Relaxed surfaces of WSi2 (P6222)

Miller indices refer to the conventional cell with roughly a = 4.6 Å, c = 6.7 Å. A slab's termination, or an adsorbate's site, needn't be the most stable one. Unless it was free, the lattice is the bulk crystal's, which may come from another functional.

A (0001) slab (12 Si and 6 W atoms), relaxed in r2SCAN:
18
Lattice="4.5796 0 0 -2.2898 3.966 0 0 0 25.7554" pbc="T T F"
Si 1.199 0.642 7.312
Si 1.09 3.324 7.312
W -1.145 1.983 7.575
W 2.29 0 9.621
Si 0.033 1.264 9.573
Si 2.257 2.702 9.573
Si 3.467 0.655 11.775
W 1.145 1.983 11.789
Si -1.177 3.311 11.775
Si 1.113 0.655 13.98
W -1.145 1.983 13.966
Si 1.177 3.311 13.98
W 2.29 0 16.134
Si -0.033 1.264 16.183
Si 2.322 2.702 16.183
W 1.145 1.983 18.18
Si 3.38 0.642 18.443
Si -1.09 3.324 18.443

A (11-21) slab (30 Si and 15 W atoms), relaxed in r2SCAN:
45
Lattice="7.932 0 0 3.966 6.9946 0 0 0 24.1558" pbc="T T F"
Si 3.31 2.526 7.347
Si 8.495 2.506 7.384
Si 1.458 0.149 7.543
W 5.942 2.519 7.579
Si 10.507 6.969 7.605
W 3.966 0.114 7.874
Si 4.572 4.594 7.962
Si 7.317 4.619 7.951
W 9.897 4.55 8.165
Si 7.281 1.721 9.486
W 1.979 1.733 9.593
Si 4.627 1.749 9.604
Si 6.647 6.245 9.834
W 4.013 6.244 9.869
Si 9.224 6.285 9.904
Si 8.542 3.836 10.192
Si 3.317 3.806 10.264
W 5.95 3.829 10.309
Si 3.321 0.943 11.685
Si 0.645 0.952 11.74
W 5.962 0.96 11.714
Si 5.265 5.495 12.078
W 7.95 5.495 12.078
Si 10.634 5.495 12.078
W 1.996 3.037 12.442
Si 4.611 3.045 12.416
Si 7.287 3.053 12.471
W 1.984 0.167 13.847
Si 7.283 0.19 13.892
Si 4.576 0.16 13.964
W 4.013 4.746 14.287
Si 6.647 4.746 14.322
Si 9.224 4.705 14.252
Si 8.593 2.248 14.552
W 5.945 2.263 14.563
Si 3.315 2.275 14.669
W 9.897 6.441 15.99
Si 4.572 6.397 16.194
Si 7.317 6.372 16.205
W 7.932 3.882 16.282
W 1.976 1.477 16.576
Si 5.424 3.847 16.613
Si 2.575 4.022 16.55
Si 4.529 1.49 16.772
Si 7.276 1.47 16.808

A (10-11) slab (48 Si and 24 W atoms), relaxed in r2SCAN with the first 28 atoms held:
72
Lattice="8.0408 0 0 -2.6082 8.7799 0 0 0 28.3639" pbc="T T F"
W 4.128 2.421 11.915
Si 6.603 3.134 11.904
W 2.824 6.811 11.915
Si 5.299 7.524 11.904
W 1.665 0.495 12.482
W 0.361 4.885 12.482
W 6.591 0.764 13.048
W 5.287 5.154 13.048
Si 4.128 0.01 13.059
Si 2.824 4.4 13.059
Si 0.373 2.5 13.594
Si -0.931 6.89 13.594
Si 2.824 2.056 14.171
Si 5.275 2.784 14.192
Si 1.52 6.445 14.171
Si 3.971 7.174 14.192
Si 0.349 0.104 14.77
Si -0.955 4.494 14.77
Si 5.299 0.358 15.305
W 1.52 4.035 15.316
Si 3.995 4.748 15.305
W 0.216 8.425 15.316
W 7.098 2.109 15.882
W 5.794 6.499 15.882
W 3.983 2.378 16.449
W 2.679 6.768 16.449
Si 1.52 1.624 16.46
Si 0.216 6.014 16.46
Si 5.582 7.627 7.402
Si -0.245 8.491 7.433
Si 4.488 1.293 7.936
Si 3.109 5.676 7.979
Si 1.213 1.667 8.346
Si -0.099 5.93 8.476
W 6.875 0.816 8.629
W 5.539 5.329 8.635
W 1.678 7.647 9.032
W 3.116 3.305 9.124
Si 5.554 2.839 9.484
Si 4.169 7.236 9.568
W -0.089 3.566 9.72
W -1.362 7.964 9.759
Si 1.73 5.287 10.028
Si 3.049 0.951 10.053
Si 5.47 0.491 10.723
Si 4.166 4.896 10.74
Si -0.105 1.215 10.805
Si -1.417 5.612 10.821
Si 1.698 2.889 11.351
Si 0.398 7.265 11.362
Si 5.76 4.107 17.012
Si 4.463 8.46 16.998
Si -1.148 8.076 17.544
Si 3.923 0.013 17.629
Si 0.142 3.687 17.553
Si 2.585 4.451 17.642
Si 5.707 1.734 18.295
Si 4.398 6.087 18.368
W 0.121 1.234 18.596
W -1.157 5.644 18.655
Si 2.591 1.976 18.758
Si 1.274 6.349 18.923
W 4.373 3.668 19.235
W 3.144 8.089 19.326
W 1.228 3.92 19.732
W -0.084 8.428 19.736
Si 5.599 7.629 19.882
Si 6.838 3.333 20.04
Si 4.319 1.302 20.393
Si 3.009 5.6 20.427
Si 6.938 1.031 20.92
Si 1.214 1.57 20.953

A (10-12) slab (30 Si and 15 W atoms), relaxed in r2SCAN:
45
Lattice="4.5796 0 0 0 10.3247 0 0 0 27.4497" pbc="T T F"
Si 3.396 0.971 7.52
Si 0.015 3.985 7.879
Si 3.467 6.925 8.23
W 1.126 0.168 8.371
W 2.294 2.954 8.763
Si 3.446 9.26 8.885
W 1.131 5.888 9.194
Si 4.567 2.029 9.423
Si 1.186 8.311 9.689
Si 3.447 4.884 9.835
Si 2.33 0.82 10.393
Si 1.08 3.857 10.756
W 3.456 7.242 10.838
W 0.004 10.152 11.216
W 3.435 2.748 11.624
Si 1.114 6.22 11.637
Si 2.258 9.139 11.941
Si 3.465 5.177 12.412
Si 1.172 1.71 12.451
Si 0.001 8.075 12.918
Si 3.395 0.684 13.287
W 1.149 4.124 13.309
W 2.298 7.051 13.725
W 1.149 9.978 14.14
Si 3.395 3.094 14.162
Si 0.001 6.028 14.532
Si 1.172 2.068 14.999
Si 3.465 8.925 15.038
Si 2.258 4.964 15.509
W 3.435 1.03 15.826
Si 1.114 7.882 15.813
W 0.004 3.951 16.234
W 3.456 6.86 16.611
Si 1.08 10.246 16.694
Si 2.33 2.958 17.057
Si 3.447 9.219 17.615
Si 1.186 5.792 17.76
Si 4.567 1.749 18.027
W 1.131 8.215 18.256
Si 3.446 4.843 18.565
W 2.294 0.824 18.686
W 1.126 3.61 19.079
Si 3.467 7.177 19.219
Si 0.015 10.117 19.571
Si 3.396 2.807 19.929
